Relaxed structures: R-3m MoB2(10-11) on P3121 Te(10-10)

4 cells of MoB2(10-11) on 3 of Te(10-10), with [1-210] along [0001]; the film is strained by −1.1% and −4.6% in the plane and +1.5% along its normal. The learned potential PET-MAD placed the film on the substrate, for up to three pairs of terminations. DFT then relaxed up to 6 Å on each side of the interface, with the rest of the substrate held and the rest of the film rigid, and the same atoms of each slab alone.

The interface (80 B, 40 Mo and 54 Te atoms), relaxed in r2SCAN+rVV10:
174
Lattice="0 5.9503 0 -13.3997 0 0 0 0 50.4" pbc="T T F"
Te -10.651 5.838 7.293
Te -6.184 5.838 7.293
Te -1.718 5.838 7.293
Te -12.331 1.902 8.205
Te -7.864 1.902 8.205
Te -3.398 1.902 8.205
Te -10.583 3.876 9.317
Te -6.116 3.876 9.317
Te -1.65 3.876 9.317
Te -12.827 5.936 11.213
Te -8.36 5.936 11.213
Te -3.894 5.936 11.213
Te -10.118 1.983 12.226
Te -5.651 1.983 12.226
Te -1.185 1.983 12.226
Te -12.807 3.967 13.252
Te -8.341 3.967 13.252
Te -3.874 3.967 13.252
Te -10.574 0 15.068
Te -6.107 0 15.068
Te -1.641 0 15.068
Te -12.351 1.983 16.095
Te -7.885 1.983 16.095
Te -3.418 1.983 16.095
Te -10.574 3.967 17.121
Te -6.107 3.967 17.121
Te -1.641 3.967 17.121
Te -12.807 0 18.937
Te -8.341 0 18.937
Te -3.874 0 18.937
Te -10.118 1.983 19.963
Te -5.651 1.983 19.963
Te -1.185 1.983 19.963
Te -12.807 3.967 20.989
Te -8.341 3.967 20.989
Te -3.874 3.967 20.989
Te -10.574 0 22.805
Te -6.107 0 22.805
Te -1.641 0 22.805
Te -12.351 1.983 23.831
Te -7.885 1.983 23.831
Te -3.418 1.983 23.831
Te -5.705 4.416 25.018
Te -1.209 4.438 25.024
Te -10.13 4.507 25.06
Te -13.122 0.75 26.116
Te -4.111 0.673 26.1
Te -8.562 0.758 26.163
Te -12.927 4.08 28.544
Te -6.343 2.507 28.568
Te -2.695 2.567 28.855
Te -9.46 4.024 28.851
Te -11.249 1.071 29.195
Te -4.581 5.486 29.196
B -8.295 1.062 30.849
B -1.574 2.541 30.78
B -8.281 4.034 30.796
B -1.591 5.513 30.846
Mo -6.161 1.073 30.864
Mo -12.828 2.547 30.881
Mo -6.139 4.025 30.892
Mo -12.855 5.505 30.866
Mo -3.195 1.047 31.186
Mo -9.886 2.553 31.217
Mo -3.187 4.023 31.206
Mo -9.891 5.523 31.199
B -1.016 1.058 31.506
B -7.738 2.557 31.542
B -1.035 4.014 31.534
B -7.714 5.518 31.513
B -4.773 2.538 31.804
B -11.474 4.034 31.803
B -11.476 1.056 31.893
B -4.777 5.517 31.895
B -4.861 1.057 32.731
B -11.561 2.547 32.734
B -4.857 4.024 32.735
B -11.563 5.514 32.732
B -1.898 1.047 33.178
B -8.601 2.535 33.182
B -1.901 4.034 33.177
B -8.597 5.523 33.183
Mo -6.457 2.545 33.435
Mo -13.157 4.023 33.431
Mo -13.161 1.061 33.459
Mo -6.461 5.508 33.46
Mo -10.21 1.054 33.842
Mo -3.503 2.541 33.792
Mo -10.204 4.03 33.796
Mo -3.509 5.517 33.844
B -8.077 1.053 34.138
B -1.373 2.542 34.133
B -8.074 4.025 34.135
B -1.377 5.514 34.135
B -5.107 1.057 34.499
B -11.802 2.545 34.5
B -5.101 4.022 34.5
B -11.808 5.511 34.499
B -11.871 1.053 35.388
B -5.169 2.539 35.382
B -11.869 4.027 35.382
B -5.171 5.514 35.389
B -8.905 1.057 35.782
B -2.206 2.544 35.782
B -8.905 4.032 35.782
B -2.206 5.52 35.782
Mo -6.77 1.047 36.072
Mo -0.07 2.534 36.072
Mo -6.77 4.022 36.072
Mo -0.07 5.51 36.072
Mo -3.812 1.056 36.462
Mo -10.512 2.544 36.462
Mo -3.812 4.031 36.462
Mo -10.512 5.519 36.462
B -1.677 1.043 36.75
B -8.376 2.531 36.75
B -1.677 4.018 36.75
B -8.376 5.506 36.75
B -12.118 1.052 37.139
B -5.418 2.54 37.139
B -12.118 4.028 37.139
B -5.418 5.515 37.139
B -5.477 1.052 38.015
B -12.177 2.54 38.015
B -5.477 4.027 38.015
B -12.177 5.515 38.015
B -2.519 1.052 38.395
B -9.219 2.54 38.395
B -2.519 4.027 38.395
B -9.219 5.515 38.395
Mo -0.382 1.051 38.708
Mo -7.081 2.539 38.708
Mo -0.382 4.026 38.708
Mo -7.081 5.514 38.708
Mo -10.823 1.053 39.05
Mo -4.123 2.541 39.05
Mo -10.823 4.029 39.05
Mo -4.123 5.516 39.05
B -8.694 1.051 39.343
B -1.994 2.538 39.343
B -8.694 4.026 39.343
B -1.994 5.513 39.343
B -5.714 1.053 39.768
B -12.414 2.541 39.768
B -5.714 4.028 39.768
B -12.414 5.516 39.768
B -12.478 1.053 40.656
B -5.778 2.541 40.656
B -12.478 4.028 40.656
B -5.778 5.516 40.656
B -9.536 1.053 41.079
B -2.836 2.54 41.079
B -9.536 4.028 41.079
B -2.836 5.516 41.079
Mo -7.355 1.054 41.303
Mo -0.655 2.541 41.303
Mo -7.355 4.029 41.303
Mo -0.655 5.516 41.303
Mo -4.438 1.054 41.612
B -2.25 1.051 41.62
Mo -11.138 2.541 41.612
B -8.95 2.539 41.62
Mo -4.438 4.029 41.612
B -2.25 4.026 41.62
Mo -11.138 5.516 41.612
B -8.95 5.514 41.62
B -12.673 1.053 42.608
B -5.973 2.541 42.608
B -12.673 4.028 42.608
B -5.973 5.516 42.608
B -6.035 1.053 43.142
B -12.735 2.541 43.142
B -6.035 4.028 43.142
B -12.735 5.516 43.142

The strained slab of R-3m MoB2(10-11) alone (80 B and 40 Mo atoms), relaxed in r2SCAN+rVV10:
120
Lattice="0 5.9503 0 -13.3997 0 0 0 0 25.6" pbc="T T F"
B -8.319 1.026 6.602
B -1.619 2.514 6.602
B -8.319 4.002 6.602
B -1.619 5.489 6.602
Mo -6.175 1.026 6.739
Mo -12.875 2.514 6.739
Mo -6.175 4.002 6.739
Mo -12.875 5.489 6.739
Mo -3.17 1.027 7.128
Mo -9.87 2.514 7.128
Mo -3.17 4.002 7.128
Mo -9.87 5.489 7.128
B -1.02 1.027 7.23
B -7.72 2.514 7.23
B -1.02 4.002 7.23
B -7.72 5.489 7.23
B -11.468 1.027 7.568
B -4.768 2.514 7.568
B -11.468 4.002 7.568
B -4.768 5.489 7.568
B -4.891 1.027 8.518
B -11.591 2.514 8.518
B -4.891 4.002 8.518
B -11.591 5.489 8.518
B -1.915 1.027 8.972
B -8.615 2.514 8.972
B -1.915 4.002 8.972
B -8.615 5.489 8.972
Mo -13.179 1.027 9.229
Mo -6.479 2.514 9.229
Mo -13.179 4.002 9.229
Mo -6.479 5.489 9.229
Mo -10.225 1.027 9.629
Mo -3.525 2.515 9.629
Mo -10.225 4.003 9.629
Mo -3.525 5.49 9.629
B -8.095 1.026 9.938
B -1.396 2.514 9.938
B -8.095 4.001 9.938
B -1.396 5.489 9.938
B -5.124 1.027 10.288
B -11.823 2.514 10.288
B -5.124 4.002 10.288
B -11.823 5.489 10.288
B -11.902 1.027 11.173
B -5.202 2.514 11.173
B -11.902 4.002 11.173
B -5.202 5.489 11.173
B -8.93 1.032 11.582
B -2.23 2.519 11.582
B -8.93 4.007 11.582
B -2.23 5.495 11.582
Mo -6.795 1.022 11.872
Mo -0.095 2.51 11.872
Mo -6.795 3.997 11.872
Mo -0.095 5.485 11.872
Mo -3.837 1.031 12.262
Mo -10.537 2.519 12.262
Mo -3.837 4.006 12.262
Mo -10.537 5.494 12.262
B -1.701 1.018 12.55
B -8.401 2.506 12.55
B -1.701 3.993 12.55
B -8.401 5.481 12.55
B -12.143 1.028 12.939
B -5.443 2.515 12.939
B -12.143 4.003 12.939
B -5.443 5.49 12.939
B -5.502 1.027 13.814
B -12.202 2.515 13.814
B -5.502 4.003 13.814
B -12.202 5.49 13.814
B -2.544 1.028 14.194
B -9.244 2.515 14.194
B -2.544 4.003 14.194
B -9.244 5.49 14.194
Mo -0.406 1.026 14.507
Mo -7.106 2.514 14.507
Mo -0.406 4.002 14.507
Mo -7.106 5.489 14.507
Mo -10.847 1.029 14.85
Mo -4.147 2.516 14.85
Mo -10.847 4.004 14.85
Mo -4.147 5.491 14.85
B -8.719 1.026 15.142
B -2.019 2.513 15.142
B -8.719 4.001 15.142
B -2.019 5.488 15.142
B -5.739 1.028 15.568
B -12.439 2.516 15.568
B -5.739 4.003 15.568
B -12.439 5.491 15.568
B -12.502 1.028 16.455
B -5.803 2.516 16.455
B -12.502 4.003 16.455
B -5.803 5.491 16.455
B -9.56 1.028 16.879
B -2.86 2.515 16.879
B -9.56 4.003 16.879
B -2.86 5.491 16.879
Mo -7.379 1.029 17.103
Mo -0.679 2.516 17.103
Mo -7.379 4.004 17.103
Mo -0.679 5.492 17.103
Mo -4.463 1.029 17.412
B -2.275 1.026 17.42
Mo -11.163 2.516 17.412
B -8.974 2.514 17.42
Mo -4.463 4.004 17.412
B -2.275 4.002 17.42
Mo -11.163 5.492 17.412
B -8.974 5.489 17.42
B -12.698 1.028 18.408
B -5.998 2.516 18.408
B -12.698 4.003 18.408
B -5.998 5.491 18.408
B -6.06 1.028 18.942
B -12.76 2.516 18.942
B -6.06 4.003 18.942
B -12.76 5.491 18.942

The interface (80 B, 40 Mo and 54 Te atoms), relaxed in r2SCAN+rVV10:
174
Lattice="0 5.9503 0 -13.3997 0 0 0 0 50.4" pbc="T T F"
Te -10.651 5.838 7.51
Te -6.184 5.838 7.51
Te -1.718 5.838 7.51
Te -12.331 1.902 8.423
Te -7.864 1.902 8.423
Te -3.398 1.902 8.423
Te -10.583 3.876 9.535
Te -6.116 3.876 9.535
Te -1.65 3.876 9.535
Te -12.827 5.936 11.43
Te -8.36 5.936 11.43
Te -3.894 5.936 11.43
Te -10.118 1.983 12.444
Te -5.651 1.983 12.444
Te -1.185 1.983 12.444
Te -12.807 3.967 13.47
Te -8.341 3.967 13.47
Te -3.874 3.967 13.47
Te -10.574 0 15.286
Te -6.107 0 15.286
Te -1.641 0 15.286
Te -12.351 1.983 16.312
Te -7.885 1.983 16.312
Te -3.418 1.983 16.312
Te -10.574 3.967 17.338
Te -6.107 3.967 17.338
Te -1.641 3.967 17.338
Te -12.807 0 19.154
Te -8.341 0 19.154
Te -3.874 0 19.154
Te -10.118 1.983 20.18
Te -5.651 1.983 20.18
Te -1.185 1.983 20.18
Te -12.807 3.967 21.206
Te -8.341 3.967 21.206
Te -3.874 3.967 21.206
Te -10.574 0 23.022
Te -6.107 0 23.022
Te -1.641 0 23.022
Te -12.351 1.983 24.048
Te -7.885 1.983 24.048
Te -3.418 1.983 24.048
Te -1.703 3.978 25.023
Te -10.676 4.015 25.077
Te -6.193 4.009 25.087
Te -8.493 5.917 26.842
Te -0.492 0.11 27.825
Te -2.494 2.465 28.303
Te -9.433 3.524 28.262
Te -3.101 5.268 28.371
Te -10.584 0.787 28.549
Te -6.261 0.831 29.713
Te -6.153 3.792 29.736
Te -12.829 3.823 30.129
B -9.612 0.781 30.518
B -2.646 2.313 30.509
B -9.356 3.779 30.476
B -2.772 5.277 30.555
B -9.342 2.283 31.245
B -2.598 0.822 31.265
B -2.701 3.785 31.301
B -9.329 5.258 31.256
B -5.552 0.808 31.863
B -5.532 3.785 31.906
Mo -7.76 0.809 32.042
B -12.271 2.321 32.013
B -12.271 5.248 32.001
Mo -1.002 2.341 32.123
Mo -7.719 3.776 32.078
Mo -1.017 5.228 32.092
Mo -10.677 3.776 32.424
Mo -10.65 0.806 32.505
Mo -3.929 2.281 32.488
Mo -3.929 5.289 32.504
B -12.806 0.809 32.662
B -6.081 2.287 32.718
B -6.081 5.28 32.72
B -12.8 3.783 32.903
B -2.34 0.811 33.079
B -9.063 2.295 33.066
B -2.364 3.785 33.1
B -9.063 5.264 33.063
B -9.001 0.805 33.988
B -2.299 2.294 34.006
B -9.005 3.782 33.983
B -2.294 5.277 34.005
B -11.966 0.806 34.414
B -5.267 2.292 34.391
B -5.272 5.276 34.4
B -11.958 3.784 34.485
Mo -7.404 2.296 34.649
Mo -0.705 0.81 34.669
Mo -0.69 3.782 34.7
Mo -7.405 5.271 34.657
Mo -3.66 0.811 35.064
Mo -10.356 2.296 35.058
Mo -3.652 3.784 35.057
Mo -10.354 5.269 35.06
B -5.795 0.809 35.36
B -12.494 2.285 35.376
B -5.795 3.782 35.355
B -12.495 5.279 35.378
B -8.748 0.809 35.733
B -2.06 2.293 35.743
B -8.752 3.783 35.735
B -2.059 5.274 35.741
B -1.998 0.808 36.626
B -8.698 2.296 36.626
B -1.998 3.784 36.626
B -8.698 5.271 36.626
B -4.954 0.814 37.013
B -11.654 2.301 37.013
B -4.954 3.789 37.013
B -11.654 5.277 37.013
Mo -7.09 0.804 37.303
Mo -0.39 2.291 37.303
Mo -7.09 3.779 37.303
Mo -0.39 5.266 37.303
Mo -10.047 0.813 37.693
Mo -3.348 2.301 37.693
Mo -10.047 3.788 37.693
Mo -3.348 5.276 37.693
B -12.183 0.8 37.981
B -5.484 2.288 37.981
B -12.183 3.775 37.981
B -5.484 5.263 37.981
B -1.745 0.808 38.379
B -8.445 2.295 38.379
B -1.745 3.783 38.379
B -8.445 5.271 38.379
B -8.386 0.808 39.262
B -1.686 2.295 39.262
B -8.386 3.783 39.262
B -1.686 5.27 39.262
B -11.329 0.809 39.632
B -4.629 2.296 39.632
B -11.329 3.784 39.632
B -4.629 5.271 39.632
Mo -0.066 0.807 39.918
Mo -6.766 2.295 39.918
Mo -0.066 3.782 39.918
Mo -6.766 5.27 39.918
Mo -3.027 0.809 40.316
Mo -9.727 2.297 40.316
Mo -3.027 3.784 40.316
Mo -9.727 5.272 40.316
B -5.181 0.807 40.555
B -11.881 2.295 40.555
B -5.181 3.782 40.555
B -11.881 5.27 40.555
B -8.123 0.809 41.003
B -1.423 2.297 41.003
B -8.123 3.784 41.003
B -1.423 5.272 41.003
B -1.304 0.809 41.959
B -8.004 2.296 41.959
B -1.304 3.784 41.959
B -8.004 5.272 41.959
Mo -6.432 0.811 42.438
Mo -13.132 2.299 42.438
Mo -6.432 3.786 42.438
Mo -13.132 5.274 42.438
B -4.27 0.812 42.458
B -10.97 2.299 42.458
B -4.27 3.787 42.458
B -10.97 5.274 42.458
Mo -9.388 0.81 42.802
Mo -2.688 2.298 42.802
Mo -9.388 3.785 42.802
Mo -2.688 5.273 42.802
B -11.579 0.812 42.904
B -4.879 2.299 42.904
B -11.579 3.787 42.904
B -4.879 5.275 42.904

The strained slab of R-3m MoB2(10-11) alone (80 B and 40 Mo atoms), relaxed in r2SCAN+rVV10:
120
Lattice="0 5.9503 0 -13.3997 0 0 0 0 25.6" pbc="T T F"
B -9.356 0.806 6.649
B -2.656 2.294 6.649
B -9.356 3.782 6.649
B -2.656 5.269 6.649
B -2.551 0.806 7.181
B -9.251 2.294 7.18
B -2.551 3.781 7.18
B -9.251 5.269 7.181
B -5.559 0.806 8.099
B -12.258 2.294 8.099
B -5.559 3.781 8.099
B -12.258 5.269 8.099
Mo -7.741 0.806 8.195
Mo -1.041 2.294 8.195
Mo -7.741 3.781 8.195
Mo -1.041 5.269 8.195
Mo -10.667 0.806 8.457
Mo -3.967 2.294 8.457
Mo -10.667 3.781 8.457
Mo -3.967 5.269 8.457
B -12.84 0.806 8.697
B -6.14 2.294 8.697
B -12.84 3.781 8.697
B -6.14 5.269 8.697
B -2.397 0.806 9.118
B -9.097 2.294 9.118
B -2.397 3.781 9.118
B -9.097 5.269 9.118
B -9.018 0.806 10.015
B -2.318 2.294 10.015
B -9.018 3.781 10.015
B -2.318 5.269 10.015
B -11.986 0.806 10.473
B -5.286 2.294 10.473
B -11.986 3.781 10.473
B -5.286 5.269 10.473
Mo -0.713 0.806 10.727
Mo -7.413 2.293 10.727
Mo -0.713 3.781 10.727
Mo -7.413 5.269 10.727
Mo -3.673 0.807 11.1
Mo -10.373 2.294 11.1
Mo -3.673 3.782 11.1
Mo -10.373 5.27 11.1
B -5.812 0.806 11.403
B -12.512 2.293 11.403
B -5.812 3.781 11.403
B -12.512 5.268 11.403
B -8.774 0.806 11.775
B -2.074 2.294 11.775
B -8.774 3.781 11.775
B -2.074 5.269 11.775
B -2.018 0.806 12.661
B -8.717 2.293 12.661
B -2.018 3.781 12.661
B -8.717 5.269 12.661
B -4.974 0.811 13.048
B -11.674 2.299 13.048
B -4.974 3.787 13.048
B -11.674 5.274 13.048
Mo -7.11 0.801 13.337
Mo -0.41 2.289 13.337
Mo -7.11 3.777 13.337
Mo -0.41 5.264 13.337
Mo -10.067 0.811 13.727
Mo -3.367 2.298 13.727
Mo -10.067 3.786 13.727
Mo -3.367 5.273 13.727
B -12.203 0.798 14.015
B -5.503 2.285 14.015
B -12.203 3.773 14.015
B -5.503 5.26 14.015
B -1.765 0.805 14.413
B -8.465 2.293 14.413
B -1.765 3.78 14.413
B -8.465 5.268 14.413
B -8.406 0.805 15.296
B -1.706 2.293 15.296
B -8.406 3.78 15.296
B -1.706 5.268 15.296
B -11.349 0.806 15.666
B -4.649 2.294 15.666
B -11.349 3.781 15.666
B -4.649 5.269 15.666
Mo -0.086 0.805 15.952
Mo -6.785 2.292 15.952
Mo -0.086 3.78 15.952
Mo -6.785 5.268 15.952
Mo -3.047 0.807 16.35
Mo -9.747 2.294 16.35
Mo -3.047 3.782 16.35
Mo -9.747 5.269 16.35
B -5.201 0.805 16.589
B -11.901 2.292 16.589
B -5.201 3.78 16.589
B -11.901 5.267 16.589
B -8.143 0.807 17.038
B -1.443 2.294 17.038
B -8.143 3.782 17.038
B -1.443 5.269 17.038
B -1.324 0.806 17.993
B -8.024 2.294 17.993
B -1.324 3.782 17.993
B -8.024 5.269 17.993
Mo -6.452 0.809 18.473
B -4.29 0.809 18.492
Mo -13.152 2.296 18.473
B -10.99 2.297 18.492
Mo -6.452 3.784 18.473
B -4.29 3.785 18.492
Mo -13.152 5.271 18.473
B -10.99 5.272 18.492
Mo -9.408 0.808 18.836
Mo -2.708 2.295 18.836
Mo -9.408 3.783 18.836
Mo -2.708 5.27 18.836
B -11.598 0.809 18.939
B -4.898 2.297 18.939
B -11.598 3.785 18.939
B -4.898 5.272 18.939

The interface (80 B, 40 Mo and 54 Te atoms), relaxed in r2SCAN+rVV10:
174
Lattice="0 5.9503 0 -13.3997 0 0 0 0 50.4" pbc="T T F"
Te -10.651 5.838 7.332
Te -6.184 5.838 7.332
Te -1.718 5.838 7.332
Te -12.331 1.902 8.245
Te -7.864 1.902 8.245
Te -3.398 1.902 8.245
Te -10.583 3.876 9.357
Te -6.116 3.876 9.357
Te -1.65 3.876 9.357
Te -12.827 5.936 11.253
Te -8.36 5.936 11.253
Te -3.894 5.936 11.253
Te -10.118 1.983 12.266
Te -5.651 1.983 12.266
Te -1.185 1.983 12.266
Te -12.807 3.967 13.292
Te -8.341 3.967 13.292
Te -3.874 3.967 13.292
Te -10.574 0 15.108
Te -6.107 0 15.108
Te -1.641 0 15.108
Te -12.351 1.983 16.134
Te -7.885 1.983 16.134
Te -3.418 1.983 16.134
Te -10.574 3.967 17.16
Te -6.107 3.967 17.16
Te -1.641 3.967 17.16
Te -12.807 0 18.976
Te -8.341 0 18.976
Te -3.874 0 18.976
Te -10.118 1.983 20.003
Te -5.651 1.983 20.003
Te -1.185 1.983 20.003
Te -12.807 3.967 21.029
Te -8.341 3.967 21.029
Te -3.874 3.967 21.029
Te -10.574 0 22.845
Te -6.107 0 22.845
Te -1.641 0 22.845
Te -12.351 1.983 23.871
Te -7.885 1.983 23.871
Te -3.418 1.983 23.871
Te -6.123 3.945 24.903
Te -1.659 3.998 24.862
Te -10.395 4.123 25.087
Te -12.854 0.902 26.37
Te -8.613 5.685 26.735
Te -3.883 0.133 27.21
Te -10.469 1.726 27.461
Te -5.741 1.312 28.935
Te -3.566 4.153 29.203
Te -11.805 4.655 29.241
Te -1.348 1.572 29.541
Te -8.263 3.295 29.552
B -6.378 0.14 30.801
B -13.013 1.656 30.881
B -6.403 3.172 30.873
B -13.196 4.627 30.883
B -2.692 4.63 31.361
B -2.693 1.646 31.45
B -9.402 3.153 31.488
Mo -11.54 0.151 31.649
B -9.403 0.178 31.561
Mo -4.887 1.664 31.599
Mo -4.873 4.623 31.605
Mo -11.566 3.162 31.651
Mo -7.79 4.667 31.949
Mo -1.073 0.173 31.962
Mo -7.786 1.656 31.952
Mo -1.077 3.124 31.956
B -3.236 0.153 32.196
B -9.949 1.67 32.225
B -3.231 3.148 32.21
B -9.937 4.628 32.274
B -6.193 0.177 32.597
B -12.887 1.654 32.628
B -6.208 3.155 32.62
B -12.904 4.631 32.62
B -12.805 0.167 33.509
B -6.113 1.659 33.487
B -12.807 3.146 33.502
B -6.123 4.645 33.503
B -2.379 0.159 33.882
B -9.074 1.66 33.905
B -2.377 3.151 33.883
B -9.074 4.645 33.909
Mo -4.518 0.169 34.173
Mo -11.214 1.663 34.205
Mo -4.519 3.151 34.17
Mo -11.213 4.63 34.205
Mo -7.464 0.181 34.568
Mo -0.773 1.659 34.561
Mo -7.469 3.15 34.56
Mo -0.773 4.631 34.562
B -9.597 0.174 34.877
B -2.901 1.658 34.856
B -9.598 3.149 34.877
B -2.906 4.632 34.866
B -5.867 1.661 35.25
B -12.575 0.171 35.258
B -12.575 3.147 35.258
B -5.871 4.636 35.253
B -5.809 0.172 36.137
B -12.509 1.66 36.137
B -5.809 3.147 36.137
B -12.509 4.635 36.137
B -8.766 0.177 36.524
B -2.066 1.665 36.524
B -8.766 3.153 36.524
B -2.066 4.64 36.524
Mo -10.901 0.167 36.813
Mo -4.201 1.655 36.813
Mo -10.901 3.143 36.813
Mo -4.201 4.63 36.813
Mo -0.459 0.177 37.203
Mo -7.159 1.664 37.203
Mo -0.459 3.152 37.203
Mo -7.159 4.639 37.203
B -2.595 0.164 37.492
B -9.295 1.651 37.492
B -2.595 3.139 37.492
B -9.295 4.626 37.492
B -5.553 0.173 37.88
B -12.253 1.661 37.88
B -5.553 3.148 37.88
B -12.253 4.636 37.88
B -12.196 0.173 38.753
B -5.496 1.66 38.753
B -12.196 3.148 38.753
B -5.496 4.636 38.753
B -1.751 0.173 39.148
B -8.45 1.661 39.148
B -1.751 3.148 39.148
B -8.45 4.636 39.148
Mo -3.882 0.172 39.439
Mo -10.582 1.659 39.439
Mo -3.882 3.147 39.439
Mo -10.582 4.634 39.439
Mo -6.848 0.174 39.801
Mo -0.148 1.661 39.801
Mo -6.848 3.149 39.801
Mo -0.148 4.636 39.801
B -8.979 0.172 40.107
B -2.28 1.659 40.107
B -8.979 3.147 40.107
B -2.28 4.634 40.107
B -11.946 0.174 40.487
B -5.246 1.662 40.487
B -11.946 3.149 40.487
B -5.246 4.637 40.487
B -5.168 0.174 41.349
B -11.868 1.662 41.349
B -5.168 3.15 41.349
B -11.868 4.637 41.349
B -8.114 0.174 41.876
B -1.414 1.661 41.876
B -8.114 3.149 41.876
B -1.414 4.637 41.876
Mo -10.309 0.176 42.055
Mo -3.609 1.663 42.055
Mo -10.309 3.151 42.055
Mo -3.609 4.638 42.055
Mo -13.174 0.176 42.359
B -1.984 0.173 42.4
B -8.684 1.66 42.4
Mo -6.474 1.663 42.359
B -1.984 3.148 42.4
Mo -13.174 3.151 42.359
B -8.684 4.636 42.4
Mo -6.474 4.639 42.359
B -5.003 0.172 43.07
B -11.702 1.66 43.07
B -5.003 3.148 43.07
B -11.702 4.635 43.07

The strained slab of R-3m MoB2(10-11) alone (80 B and 40 Mo atoms), relaxed in r2SCAN+rVV10:
120
Lattice="0 5.9503 0 -13.3997 0 0 0 0 25.6" pbc="T T F"
B -6.357 0.179 6.704
B -13.057 1.667 6.704
B -6.357 3.155 6.704
B -13.057 4.642 6.704
B -9.384 0.179 7.332
B -2.684 1.667 7.332
B -9.384 3.155 7.332
B -2.684 4.642 7.332
Mo -11.566 0.179 7.404
Mo -4.866 1.667 7.404
Mo -11.566 3.154 7.404
Mo -4.866 4.642 7.404
Mo -1.052 0.18 7.713
Mo -7.751 1.667 7.713
Mo -1.052 3.155 7.713
Mo -7.751 4.643 7.713
B -3.238 0.179 7.989
B -9.938 1.667 7.988
B -3.238 3.155 7.989
B -9.938 4.642 7.988
B -6.184 0.179 8.433
B -12.884 1.667 8.433
B -6.184 3.155 8.433
B -12.884 4.642 8.433
B -12.797 0.18 9.289
B -6.097 1.667 9.289
B -12.797 3.155 9.289
B -6.097 4.642 9.289
B -2.379 0.18 9.692
B -9.079 1.667 9.692
B -2.379 3.155 9.692
B -9.079 4.642 9.692
Mo -4.509 0.179 10.004
Mo -11.209 1.667 10.004
Mo -4.509 3.154 10.004
Mo -11.209 4.642 10.004
Mo -7.47 0.18 10.353
Mo -0.77 1.668 10.353
Mo -7.47 3.156 10.353
Mo -0.77 4.643 10.353
B -9.598 0.179 10.662
B -2.898 1.667 10.662
B -9.598 3.154 10.662
B -2.898 4.642 10.662
B -12.573 0.179 11.047
B -5.874 1.667 11.047
B -12.573 3.155 11.047
B -5.874 4.642 11.047
B -5.812 0.18 11.929
B -12.512 1.667 11.929
B -5.812 3.155 11.929
B -12.512 4.642 11.929
B -8.768 0.185 12.316
B -2.068 1.673 12.316
B -8.768 3.16 12.316
B -2.068 4.648 12.316
Mo -10.904 0.175 12.605
Mo -4.204 1.663 12.605
Mo -10.904 3.15 12.605
Mo -4.204 4.638 12.605
Mo -0.462 0.184 12.995
Mo -7.162 1.672 12.995
Mo -0.462 3.159 12.995
Mo -7.162 4.647 12.995
B -2.597 0.171 13.283
B -9.297 1.659 13.283
B -2.597 3.146 13.283
B -9.297 4.634 13.283
B -5.556 0.181 13.672
B -12.256 1.668 13.672
B -5.556 3.156 13.672
B -12.256 4.643 13.672
B -12.199 0.18 14.545
B -5.499 1.668 14.545
B -12.199 3.156 14.545
B -5.499 4.643 14.545
B -1.753 0.181 14.94
B -8.453 1.668 14.94
B -1.753 3.156 14.94
B -8.453 4.643 14.94
Mo -3.885 0.179 15.231
Mo -10.585 1.667 15.231
Mo -3.885 3.154 15.231
Mo -10.585 4.642 15.231
Mo -6.851 0.181 15.593
Mo -0.151 1.669 15.593
Mo -6.851 3.156 15.593
Mo -0.151 4.644 15.593
B -8.982 0.179 15.899
B -2.282 1.667 15.899
B -8.982 3.154 15.899
B -2.282 4.642 15.899
B -11.949 0.182 16.279
B -5.249 1.669 16.279
B -11.949 3.157 16.279
B -5.249 4.644 16.279
B -5.171 0.182 17.141
B -11.871 1.67 17.141
B -5.171 3.157 17.141
B -11.871 4.645 17.141
B -8.116 0.181 17.668
B -1.417 1.669 17.668
B -8.116 3.157 17.668
B -1.417 4.644 17.668
Mo -10.312 0.183 17.847
Mo -3.612 1.671 17.847
Mo -10.312 3.158 17.847
Mo -3.612 4.646 17.847
Mo -13.177 0.183 18.151
B -1.986 0.18 18.192
B -8.686 1.668 18.192
Mo -6.477 1.671 18.151
Mo -13.177 3.159 18.151
B -1.986 3.156 18.192
B -8.686 4.643 18.192
Mo -6.477 4.646 18.151
B -5.005 0.18 18.862
B -11.705 1.668 18.862
B -5.005 3.155 18.862
B -11.705 4.643 18.862
